Relaxed crystal structures

LiV64Si31C32 (P-6m2), relaxed in r2SCAN:
{"group": "P-6m2", "cell": {"a": 11.763, "c": 11.944}, "sites": [["Li", "1a", 0, 0, 0], ["V", "2g", 0, 0, 0.3507], ["V", "2h", "1/3", "2/3", 0.1534], ["V", "6n", 0.0835, 0.9165, 0.1676], ["V", "6n", 0.2509, 0.7491, 0.3407], ["V", "6n", 0.4999, 0.5001, 0.3414], ["V", "6n", 0.5831, 0.4169, 0.1544], ["V", "6n", 0.7493, 0.2507, 0.3417], ["V", "6n", 0.8352, 0.1648, 0.158], ["V", "12o", 0.0828, 0.4153, 0.1557], ["V", "12o", 0.253, 0, 0.3465], ["Si", "1d", "1/3", "2/3", 0.5], ["Si", "3j", 0.2484, 0.7516, 0], ["Si", "3j", 0.4993, 0.5007, 0], ["Si", "3j", 0.7527, 0.2473, 0], ["Si", "3k", 0.0857, 0.9143, 0.5], ["Si", "3k", 0.5832, 0.4168, 0.5], ["Si", "3k", 0.8307, 0.1693, 0.5], ["Si", "6l", 0.0033, 0.239, 0], ["Si", "6m", 0.0865, 0.4221, 0.5], ["C", "2i", "2/3", "1/3", 0.2472], ["C", "6n", 0.1666, 0.8334, 0.2517], ["C", "6n", 0.4168, 0.5832, 0.2471], ["C", "6n", 0.9163, 0.0837, 0.2569], ["C", "12o", 0.4168, 0.0836, 0.2491]]}

MgV64Si31C32 (P-6m2), relaxed in r2SCAN:
{"group": "P-6m2", "cell": {"a": 11.776, "c": 11.949}, "sites": [["Mg", "1a", 0, 0, 0], ["V", "2g", 0, 0, 0.3507], ["V", "2h", "1/3", "2/3", 0.1543], ["V", "6n", 0.0847, 0.9153, 0.1685], ["V", "6n", 0.251, 0.749, 0.3417], ["V", "6n", 0.5002, 0.4998, 0.3417], ["V", "6n", 0.583, 0.417, 0.1541], ["V", "6n", 0.7491, 0.2509, 0.341], ["V", "6n", 0.8353, 0.1647, 0.1576], ["V", "12o", 0.0833, 0.4159, 0.1565], ["V", "12o", 0.2533, 0.0004, 0.3468], ["Si", "1d", "1/3", "2/3", 0.5], ["Si", "3j", 0.2488, 0.7512, 0], ["Si", "3j", 0.4989, 0.5011, 0], ["Si", "3j", 0.7527, 0.2473, 0], ["Si", "3k", 0.0856, 0.9144, 0.5], ["Si", "3k", 0.5836, 0.4164, 0.5], ["Si", "3k", 0.8303, 0.1697, 0.5], ["Si", "6l", 0.0045, 0.2444, 0], ["Si", "6m", 0.0856, 0.4218, 0.5], ["C", "2i", "2/3", "1/3", 0.2465], ["C", "6n", 0.1672, 0.8328, 0.2531], ["C", "6n", 0.4167, 0.5833, 0.2482], ["C", "6n", 0.9163, 0.0837, 0.2568], ["C", "12o", 0.4169, 0.0836, 0.249]]}

V64MoSi31C32 (P-6m2), relaxed in r2SCAN:
{"group": "P-6m2", "cell": {"a": 11.753, "c": 11.995}, "sites": [["V", "2g", 0, 0, 0.3551], ["V", "2h", "1/3", "2/3", 0.1526], ["V", "6n", 0.0819, 0.9181, 0.1714], ["V", "6n", 0.2512, 0.7488, 0.3396], ["V", "6n", 0.4998, 0.5002, 0.3401], ["V", "6n", 0.583, 0.417, 0.1534], ["V", "6n", 0.7489, 0.2511, 0.3409], ["V", "6n", 0.8351, 0.1649, 0.1601], ["V", "12o", 0.0002, 0.2544, 0.3479], ["V", "12o", 0.0827, 0.4138, 0.1556], ["Mo", "1a", 0, 0, 0], ["Si", "1d", "1/3", "2/3", 0.5], ["Si", "3j", 0.2481, 0.7519, 0], ["Si", "3j", 0.4987, 0.5013, 0], ["Si", "3j", 0.7538, 0.2462, 0], ["Si", "3k", 0.0872, 0.9128, 0.5], ["Si", "3k", 0.5833, 0.4167, 0.5], ["Si", "3k", 0.8293, 0.1707, 0.5], ["Si", "6l", 0.0033, 0.235, 0], ["Si", "6m", 0.0873, 0.4244, 0.5], ["C", "2i", "2/3", "1/3", 0.2459], ["C", "6n", 0.1671, 0.8329, 0.2532], ["C", "6n", 0.4168, 0.5832, 0.246], ["C", "6n", 0.9159, 0.0841, 0.2605], ["C", "12o", 0.417, 0.0836, 0.2488]]}

V64IrSi31C32 (P-6m2), no spin, relaxed in r2SCAN:
{"group": "P-6m2", "cell": {"a": 11.744, "c": 12.016}, "sites": [["V", "2g", 0, 0, 0.3561], ["V", "2h", "1/3", "2/3", 0.153], ["V", "6n", 0.0822, 0.9178, 0.1743], ["V", "6n", 0.2513, 0.7487, 0.3396], ["V", "6n", 0.4996, 0.5004, 0.34], ["V", "6n", 0.583, 0.417, 0.1538], ["V", "6n", 0.7489, 0.2511, 0.3412], ["V", "6n", 0.8345, 0.1655, 0.16], ["V", "12o", -0.0002, 0.2543, 0.3481], ["V", "12o", 0.0827, 0.4142, 0.1553], ["Ir", "1a", 0, 0, 0], ["Si", "1d", "1/3", "2/3", 0.5], ["Si", "3j", 0.2482, 0.7518, 0], ["Si", "3j", 0.4984, 0.5016, 0], ["Si", "3j", 0.7531, 0.2469, 0], ["Si", "3k", 0.0871, 0.9129, 0.5], ["Si", "3k", 0.5829, 0.4171, 0.5], ["Si", "3k", 0.8291, 0.1709, 0.5], ["Si", "6l", 0.0021, 0.2246, 0], ["Si", "6m", 0.088, 0.4251, 0.5], ["C", "2i", "2/3", "1/3", 0.2463], ["C", "6n", 0.1671, 0.8329, 0.2528], ["C", "6n", 0.417, 0.583, 0.2457], ["C", "6n", 0.9156, 0.0844, 0.2616], ["C", "12o", 0.417, 0.0835, 0.2489]]}

V64AuSi31C32 (P-6m2), no spin, relaxed in r2SCAN:
{"group": "P-6m2", "cell": {"a": 11.778, "c": 11.959}, "sites": [["V", "2g", 0, 0, 0.3515], ["V", "2h", "1/3", "2/3", 0.1545], ["V", "6n", 0.0844, 0.9156, 0.17], ["V", "6n", 0.251, 0.749, 0.3417], ["V", "6n", 0.5001, 0.4999, 0.3417], ["V", "6n", 0.583, 0.417, 0.1545], ["V", "6n", 0.7491, 0.2509, 0.3414], ["V", "6n", 0.8346, 0.1654, 0.1578], ["V", "12o", -0.0004, 0.253, 0.3468], ["V", "12o", 0.0833, 0.4161, 0.1565], ["Au", "1a", 0, 0, 0], ["Si", "1d", "1/3", "2/3", 0.5], ["Si", "3j", 0.249, 0.751, 0], ["Si", "3j", 0.499, 0.501, 0], ["Si", "3j", 0.7523, 0.2477, 0], ["Si", "3k", 0.0857, 0.9143, 0.5], ["Si", "3k", 0.5835, 0.4165, 0.5], ["Si", "3k", 0.8303, 0.1697, 0.5], ["Si", "6l", 0.0055, 0.2416, 0], ["Si", "6m", 0.086, 0.422, 0.5], ["C", "2i", "2/3", "1/3", 0.2469], ["C", "6n", 0.1674, 0.8326, 0.253], ["C", "6n", 0.4168, 0.5832, 0.248], ["C", "6n", 0.916, 0.084, 0.2573], ["C", "12o", 0.417, 0.0836, 0.2492]]}

MgV64Si31C32 (P-6m2), relaxed in PBEsol:
{"group": "P-6m2", "cell": {"a": 11.655, "c": 12.011}, "sites": [["Mg", "1a", 0, 0, 0], ["V", "2g", 0, 0, 0.3483], ["V", "2h", "1/3", "2/3", 0.1558], ["V", "6n", 0.085, 0.915, 0.1675], ["V", "6n", 0.2508, 0.7492, 0.3414], ["V", "6n", 0.5002, 0.4998, 0.3413], ["V", "6n", 0.5831, 0.4169, 0.1555], ["V", "6n", 0.7493, 0.2507, 0.3408], ["V", "6n", 0.835, 0.165, 0.1583], ["V", "12o", 0.0833, 0.4161, 0.1576], ["V", "12o", 0.2527, 0.0003, 0.3454], ["Si", "1d", "1/3", "2/3", 0.5], ["Si", "3j", 0.249, 0.751, 0], ["Si", "3j", 0.499, 0.501, 0], ["Si", "3j", 0.7523, 0.2477, 0], ["Si", "3k", 0.0852, 0.9148, 0.5], ["Si", "3k", 0.5836, 0.4164, 0.5], ["Si", "3k", 0.8309, 0.1691, 0.5], ["Si", "6l", 0.0038, 0.2455, 0], ["Si", "6m", 0.0853, 0.4208, 0.5], ["C", "2i", "2/3", "1/3", 0.2472], ["C", "6n", 0.1673, 0.8327, 0.2529], ["C", "6n", 0.4167, 0.5833, 0.2487], ["C", "6n", 0.9164, 0.0836, 0.2556], ["C", "12o", 0.4169, 0.0836, 0.2493]]}

V64Si31C32Sb (P-6m2), relaxed in PBEsol:
{"group": "P-6m2", "cell": {"a": 11.69, "c": 11.975}, "sites": [["V", "2g", 0, 0, 0.3404], ["V", "2h", "1/3", "2/3", 0.1574], ["V", "6n", 0.0833, 0.9167, 0.1554], ["V", "6n", 0.2473, 0.7527, 0.3386], ["V", "6n", 0.4999, 0.5001, 0.3432], ["V", "6n", 0.5836, 0.4164, 0.1586], ["V", "6n", 0.7503, 0.2497, 0.343], ["V", "6n", 0.8328, 0.1672, 0.157], ["V", "12o", 0.0826, 0.4167, 0.1568], ["V", "12o", 0.249, 0.0007, 0.3406], ["Si", "1a", 0, 0, 0], ["Si", "3j", 0.2501, 0.7499, 0], ["Si", "3j", 0.5008, 0.4992, 0], ["Si", "3j", 0.7492, 0.2508, 0], ["Si", "3k", 0.0826, 0.9174, 0.5], ["Si", "3k", 0.5834, 0.4166, 0.5], ["Si", "3k", 0.8343, 0.1657, 0.5], ["Si", "6l", 0.2515, 0.0011, 0], ["Si", "6m", 0.0783, 0.4089, 0.5], ["C", "2i", "2/3", "1/3", 0.2514], ["C", "6n", 0.1656, 0.8344, 0.2475], ["C", "6n", 0.417, 0.583, 0.2494], ["C", "6n", 0.9168, 0.0832, 0.2477], ["C", "12o", 0.4169, 0.0835, 0.2501], ["Sb", "1d", "1/3", "2/3", 0.5]]}

V64PtSi31C32 (P-6m2), relaxed in r2SCAN:
{"group": "P-6m2", "cell": {"a": 11.757, "c": 11.991}, "sites": [["V", "2g", 0, 0, 0.3546], ["V", "2h", "1/3", "2/3", 0.1534], ["V", "6n", 0.0829, 0.9171, 0.1729], ["V", "6n", 0.2512, 0.7488, 0.3403], ["V", "6n", 0.4998, 0.5002, 0.3406], ["V", "6n", 0.583, 0.417, 0.154], ["V", "6n", 0.7489, 0.2511, 0.3412], ["V", "6n", 0.8347, 0.1653, 0.1592], ["V", "12o", 0.0828, 0.4148, 0.1556], ["V", "12o", 0.2541, 0.0003, 0.3476], ["Pt", "1a", 0, 0, 0], ["Si", "1d", "1/3", "2/3", 0.5], ["Si", "3j", 0.2484, 0.7516, 0], ["Si", "3j", 0.4986, 0.5014, 0], ["Si", "3j", 0.7528, 0.2472, 0], ["Si", "3k", 0.0866, 0.9134, 0.5], ["Si", "3k", 0.583, 0.417, 0.5], ["Si", "3k", 0.8295, 0.1705, 0.5], ["Si", "6l", 0.0036, 0.2306, 0], ["Si", "6m", 0.0874, 0.4241, 0.5], ["C", "2i", "2/3", "1/3", 0.2464], ["C", "6n", 0.1672, 0.8328, 0.2528], ["C", "6n", 0.417, 0.583, 0.2463], ["C", "6n", 0.9157, 0.0843, 0.2603], ["C", "12o", 0.417, 0.0835, 0.2489]]}

V64AgSi31C32 (P-6m2), relaxed in r2SCAN:
{"group": "P-6m2", "cell": {"a": 11.777, "c": 11.956}, "sites": [["V", "2g", 0, 0, 0.3511], ["V", "2h", "1/3", "2/3", 0.1543], ["V", "6n", 0.0846, 0.9154, 0.1697], ["V", "6n", 0.251, 0.749, 0.3416], ["V", "6n", 0.5001, 0.4999, 0.3417], ["V", "6n", 0.583, 0.417, 0.1544], ["V", "6n", 0.7491, 0.2509, 0.3414], ["V", "6n", 0.8348, 0.1652, 0.1578], ["V", "12o", 0.0832, 0.4161, 0.1564], ["V", "12o", 0.2533, 0.0004, 0.3468], ["Ag", "1a", 0, 0, 0], ["Si", "1d", "1/3", "2/3", 0.5], ["Si", "3j", 0.2489, 0.7511, 0], ["Si", "3j", 0.4991, 0.5009, 0], ["Si", "3j", 0.7525, 0.2475, 0], ["Si", "3k", 0.0857, 0.9143, 0.5], ["Si", "3k", 0.5835, 0.4165, 0.5], ["Si", "3k", 0.8303, 0.1697, 0.5], ["Si", "6l", 0.0051, 0.242, 0], ["Si", "6m", 0.086, 0.422, 0.5], ["C", "2i", "2/3", "1/3", 0.2469], ["C", "6n", 0.1673, 0.8327, 0.2529], ["C", "6n", 0.4168, 0.5832, 0.2479], ["C", "6n", 0.9161, 0.0839, 0.2571], ["C", "12o", 0.417, 0.0836, 0.2491]]}

V64SnSi31C32 (P-6m2), relaxed in r2SCAN:
{"group": "P-6m2", "cell": {"a": 11.807, "c": 11.921}, "sites": [["V", "2g", 0, 0, 0.347], ["V", "2h", "1/3", "2/3", 0.1571], ["V", "6n", 0.0858, 0.9142, 0.1646], ["V", "6n", 0.2504, 0.7496, 0.3443], ["V", "6n", 0.5005, 0.4995, 0.3431], ["V", "6n", 0.583, 0.417, 0.155], ["V", "6n", 0.7494, 0.2506, 0.3414], ["V", "6n", 0.8342, 0.1658, 0.1564], ["V", "12o", 0.0841, 0.4176, 0.158], ["V", "12o", 0.252, 0.0007, 0.3454], ["Sn", "1a", 0, 0, 0], ["Si", "1d", "1/3", "2/3", 0.5], ["Si", "3j", 0.2501, 0.7499, 0], ["Si", "3j", 0.4989, 0.5011, 0], ["Si", "3j", 0.7511, 0.2489, 0], ["Si", "3k", 0.0844, 0.9156, 0.5], ["Si", "3k", 0.5841, 0.4159, 0.5], ["Si", "3k", 0.8314, 0.1686, 0.5], ["Si", "6l", 0.0042, 0.2542, 0], ["Si", "6m", 0.0832, 0.4186, 0.5], ["C", "2i", "2/3", "1/3", 0.2474], ["C", "6n", 0.1677, 0.8323, 0.2531], ["C", "6n", 0.4165, 0.5835, 0.2508], ["C", "6n", 0.9163, 0.0837, 0.2534], ["C", "12o", 0.4169, 0.0836, 0.2495]]}

V64ZnSi31C32 (P-6m2), relaxed in r2SCAN:
{"group": "P-6m2", "cell": {"a": 11.776, "c": 11.926}, "sites": [["V", "2g", 0, 0, 0.349], ["V", "2h", "1/3", "2/3", 0.1544], ["V", "6n", 0.0838, 0.9162, 0.1649], ["V", "6n", 0.2507, 0.7493, 0.3416], ["V", "6n", 0.5, 0.5, 0.3422], ["V", "6n", 0.5832, 0.4168, 0.1551], ["V", "6n", 0.7495, 0.2505, 0.3421], ["V", "6n", 0.8346, 0.1654, 0.1573], ["V", "12o", 0.0831, 0.4159, 0.1562], ["V", "12o", 0.2522, 0, 0.3457], ["Zn", "1a", 0, 0, 0], ["Si", "1d", "1/3", "2/3", 0.5], ["Si", "3j", 0.249, 0.751, 0], ["Si", "3j", 0.4995, 0.5005, 0], ["Si", "3j", 0.7517, 0.2483, 0], ["Si", "3k", 0.0851, 0.9149, 0.5], ["Si", "3k", 0.5834, 0.4166, 0.5], ["Si", "3k", 0.8314, 0.1686, 0.5], ["Si", "6l", 0.0032, 0.244, 0], ["Si", "6m", 0.0855, 0.4205, 0.5], ["C", "2i", "2/3", "1/3", 0.248], ["C", "6n", 0.1669, 0.8331, 0.2517], ["C", "6n", 0.4167, 0.5833, 0.2481], ["C", "6n", 0.9164, 0.0836, 0.2548], ["C", "12o", 0.4168, 0.0835, 0.2494]]}

V64AlSi31C32 (P-6m2), relaxed in r2SCAN:
{"group": "P-6m2", "cell": {"a": 11.778, "c": 11.925}, "sites": [["V", "2g", 0, 0, 0.3491], ["V", "2h", "1/3", "2/3", 0.1547], ["V", "6n", 0.0837, 0.9163, 0.1645], ["V", "6n", 0.2507, 0.7493, 0.342], ["V", "6n", 0.5001, 0.4999, 0.3421], ["V", "6n", 0.5831, 0.4169, 0.1548], ["V", "6n", 0.7494, 0.2506, 0.3419], ["V", "6n", 0.8347, 0.1653, 0.1573], ["V", "12o", 0.0832, 0.4157, 0.1562], ["V", "12o", 0.2523, 0.0001, 0.3458], ["Al", "1a", 0, 0, 0], ["Si", "1d", "1/3", "2/3", 0.5], ["Si", "3j", 0.2492, 0.7508, 0], ["Si", "3j", 0.4993, 0.5007, 0], ["Si", "3j", 0.7518, 0.2482, 0], ["Si", "3k", 0.0852, 0.9148, 0.5], ["Si", "3k", 0.5834, 0.4166, 0.5], ["Si", "3k", 0.8313, 0.1687, 0.5], ["Si", "6l", 0.0026, 0.2452, 0], ["Si", "6m", 0.0851, 0.4204, 0.5], ["C", "2i", "2/3", "1/3", 0.2477], ["C", "6n", 0.167, 0.833, 0.2519], ["C", "6n", 0.4167, 0.5833, 0.2484], ["C", "6n", 0.9164, 0.0836, 0.255], ["C", "12o", 0.4168, 0.0835, 0.2493]]}

V64GeSi31C32 (P-6m2), relaxed in r2SCAN:
{"group": "P-6m2", "cell": {"a": 11.8, "c": 11.882}, "sites": [["V", "2g", 0, 0, 0.3435], ["V", "2h", "1/3", "2/3", 0.157], ["V", "6n", 0.0842, 0.9158, 0.1579], ["V", "6n", 0.25, 0.75, 0.344], ["V", "6n", 0.5002, 0.4998, 0.3437], ["V", "6n", 0.5833, 0.4167, 0.1563], ["V", "6n", 0.7499, 0.2501, 0.343], ["V", "6n", 0.8334, 0.1666, 0.1561], ["V", "12o", 0.0836, 0.4172, 0.1571], ["V", "12o", 0.2502, 0.0002, 0.3436], ["Ge", "1a", 0, 0, 0], ["Si", "1d", "1/3", "2/3", 0.5], ["Si", "3j", 0.2502, 0.7498, 0], ["Si", "3j", 0.4998, 0.5002, 0], ["Si", "3j", 0.75, 0.25, 0], ["Si", "3k", 0.0833, 0.9167, 0.5], ["Si", "3k", 0.5836, 0.4164, 0.5], ["Si", "3k", 0.8331, 0.1669, 0.5], ["Si", "6l", 0.0013, 0.2522, 0], ["Si", "6m", 0.083, 0.4165, 0.5], ["C", "2i", "2/3", "1/3", 0.2496], ["C", "6n", 0.1669, 0.8331, 0.2506], ["C", "6n", 0.4166, 0.5834, 0.2506], ["C", "6n", 0.9166, 0.0834, 0.2501], ["C", "12o", 0.4167, 0.0834, 0.2499]]}
